Relaxed point defects in CsNaAlLiO3 (Cc)

Each is one defect in a periodic cell, named by the atoms that it adds and removes. Nearby atoms may have rearranged, and its site needn't be the most stable one. Unless it was free, the lattice is the bulk crystal's, which may come from another functional.

F in place of one O atom (Al8Cs8FLi8Na8O23, charge +1), loosely relaxed in r2SCAN:
56
Lattice="0.2393 -7.9685 -5.5532 -0.2393 -7.9685 5.5532 -9.3248 0 -5.2065" pbc="T T T"
O -6.374 -8.219 -8.059
O -6.421 -5.479 -7.189
Al -5.773 -7.058 -6.805
O -4.034 -7.161 -6.714
O -8.798 -11.12 -6.536
Na -7.453 -9.441 -6.541
O -8.83 -3.15 -6.536
O -6.532 -7.724 -5.29
Li -3.128 -7.7 -5.129
Li -8.079 -11.755 -4.982
Li -7.921 -3.706 -4.95
O -1.787 -6.461 -4.569
F -6.636 -10.324 -4.425
O -6.535 -2.473 -4.412
Cs 0.072 -9.277 -4.178
O -4.178 -8.909 -3.985
Al -5.881 -8.733 -4.001
Cs -4.581 -13.392 -3.923
Cs -4.751 -5.188 -3.949
Na -2.71 -10.477 -3.786
O -8.936 -4.8 -3.778
O -8.942 -12.785 -3.741
Na -7.556 -6.434 -3.658
Na -7.498 -14.403 -3.647
O -1.836 -12.261 -2.643
O -1.869 -4.266 -2.649
O -6.663 -8.258 -2.504
Li -3.229 -8.254 -2.392
Li -8.028 -4.248 -2.2
Li -8.089 -12.272 -2.107
O -1.885 -9.498 -1.824
O -1.919 -1.532 -1.815
O -6.68 -5.511 -1.66
Al -1.225 -11.073 -1.409
Cs -0.072 -6.686 -1.407
Al -1.248 -3.105 -1.401
Cs -4.777 -10.629 -1.171
O -4.279 -7.189 -1.222
Al -6.022 -7.078 -1.242
Cs -4.751 -2.586 -1.155
Na -2.899 -5.513 -1.055
Na -2.876 -13.474 -0.994
Na -7.648 -9.496 -0.847
O -1.955 -11.679 0.128
O -1.995 -3.733 0.12
O -6.749 -7.7 0.276
Li -3.348 -7.749 0.358
O -2.004 -6.478 0.947
Al -1.368 -12.853 1.387
Cs -0.268 -9.176 1.418
Al -1.35 -4.893 1.363
Al -6.124 -8.86 1.528
O -4.375 -8.783 1.591
Na -3.009 -10.468 1.75
Li -3.467 -8.222 3.182
Cs -0.262 -6.634 4.216

F in place of one O atom (Al8Cs8FLi8Na8O23, charge -1), loosely relaxed in r2SCAN:
56
Lattice="0.2393 -7.9685 -5.5532 -0.2393 -7.9685 5.5532 -9.3248 0 -5.2065" pbc="T T T"
O -6.359 -8.183 -8.05
O -6.423 -5.505 -7.096
Al -5.757 -7.078 -6.75
O -4.014 -7.164 -6.695
Na -7.562 -9.381 -6.592
O -8.794 -11.172 -6.549
O -8.841 -3.201 -6.525
O -6.52 -7.713 -5.262
Li -3.099 -7.741 -5.151
Li -8.037 -11.709 -4.94
Li -7.947 -3.678 -4.926
F -6.869 -10.154 -4.604
O -1.754 -6.479 -4.586
O -6.618 -2.447 -4.378
Cs -0.066 -9.188 -4.214
Al -5.889 -8.785 -3.978
O -4.16 -8.779 -3.971
Cs -4.63 -5.378 -3.936
Cs -4.444 -13.626 -3.788
Na -2.898 -10.557 -3.777
O -8.913 -4.813 -3.759
O -8.934 -12.799 -3.721
Na -7.5 -6.418 -3.677
Na -7.392 -14.313 -3.645
O -1.82 -12.292 -2.646
O -1.872 -4.292 -2.645
O -6.651 -8.209 -2.492
Li -3.241 -8.302 -2.351
Li -7.968 -12.18 -2.159
Li -7.961 -4.205 -2.228
O -1.885 -9.536 -1.834
O -1.931 -1.562 -1.804
O -6.604 -5.498 -1.711
Al -1.216 -11.1 -1.418
Cs 0.037 -6.53 -1.367
Al -1.256 -3.125 -1.391
O -4.244 -7.2 -1.175
Al -5.986 -7.073 -1.237
Cs -4.879 -2.739 -1.179
Na -2.794 -13.535 -1.008
Cs -4.783 -10.764 -1.021
Cs -9.452 -6.529 -0.976
Na -2.872 -5.538 -1.021
Na -7.648 -9.518 -0.902
O -1.923 -11.712 0.128
O -1.979 -3.749 0.139
O -6.738 -7.698 0.274
Li -3.329 -7.792 0.375
O -1.937 -6.496 0.914
Al -1.349 -12.871 1.396
Cs -0.333 -9.159 1.407
Al -1.326 -4.907 1.366
Al -6.148 -8.861 1.539
O -4.395 -8.804 1.606
Na -3.046 -10.506 1.759
Li -3.511 -8.301 3.228

F in place of one O atom (Al8Cs8FLi8Na8O23, atomic moments summing to 0.3 μB), relaxed in r2SCAN:
56
Lattice="0.2393 -7.9685 -5.5532 -0.2393 -7.9685 5.5532 -9.3248 0 -5.2065" pbc="T T T"
O -6.367 -8.188 -8.05
O -6.439 -5.485 -7.12
Al -5.773 -7.053 -6.767
O -4.029 -7.155 -6.706
O -8.794 -11.139 -6.555
Na -7.498 -9.403 -6.565
O -8.822 -3.164 -6.549
O -6.53 -7.685 -5.268
Li -3.121 -7.684 -5.13
Li -8.019 -11.762 -4.993
Li -7.913 -3.701 -4.966
F -6.822 -10.163 -4.571
O -1.787 -6.447 -4.582
O -6.565 -2.463 -4.391
Cs 0.011 -9.255 -4.195
O -4.168 -8.784 -3.985
Al -5.888 -8.745 -3.991
Cs -4.738 -5.246 -3.96
Cs -4.477 -13.578 -3.834
O -8.944 -12.784 -3.751
Na -2.857 -10.527 -3.786
O -8.914 -4.783 -3.783
Na -7.419 -14.327 -3.655
Na -7.552 -6.432 -3.658
O -1.872 -4.251 -2.657
O -1.818 -12.279 -2.647
O -6.664 -8.226 -2.495
Li -3.228 -8.244 -2.391
Li -7.999 -12.203 -2.163
Li -7.999 -4.234 -2.212
O -1.884 -9.514 -1.849
O -1.899 -1.527 -1.815
O -6.657 -5.499 -1.685
Al -1.216 -11.08 -1.426
Cs 0 -6.601 -1.407
Al -1.237 -3.098 -1.402
O -4.264 -7.177 -1.196
Al -6.01 -7.066 -1.239
Cs -4.803 -2.671 -1.152
Cs -4.74 -10.645 -1.088
Na -2.875 -5.509 -1.054
Na -2.861 -13.474 -0.996
Na -7.616 -9.519 -0.882
O -1.945 -11.676 0.118
O -1.975 -3.725 0.121
O -6.741 -7.708 0.273
Li -3.318 -7.756 0.362
O -1.941 -6.477 0.913
Al -1.364 -12.845 1.382
Cs -0.278 -9.191 1.387
Al -1.325 -4.886 1.356
Al -6.136 -8.86 1.543
O -4.382 -8.782 1.595
Na -3.013 -10.458 1.753
Li -3.495 -8.267 3.212
Cs -0.244 -6.641 4.2
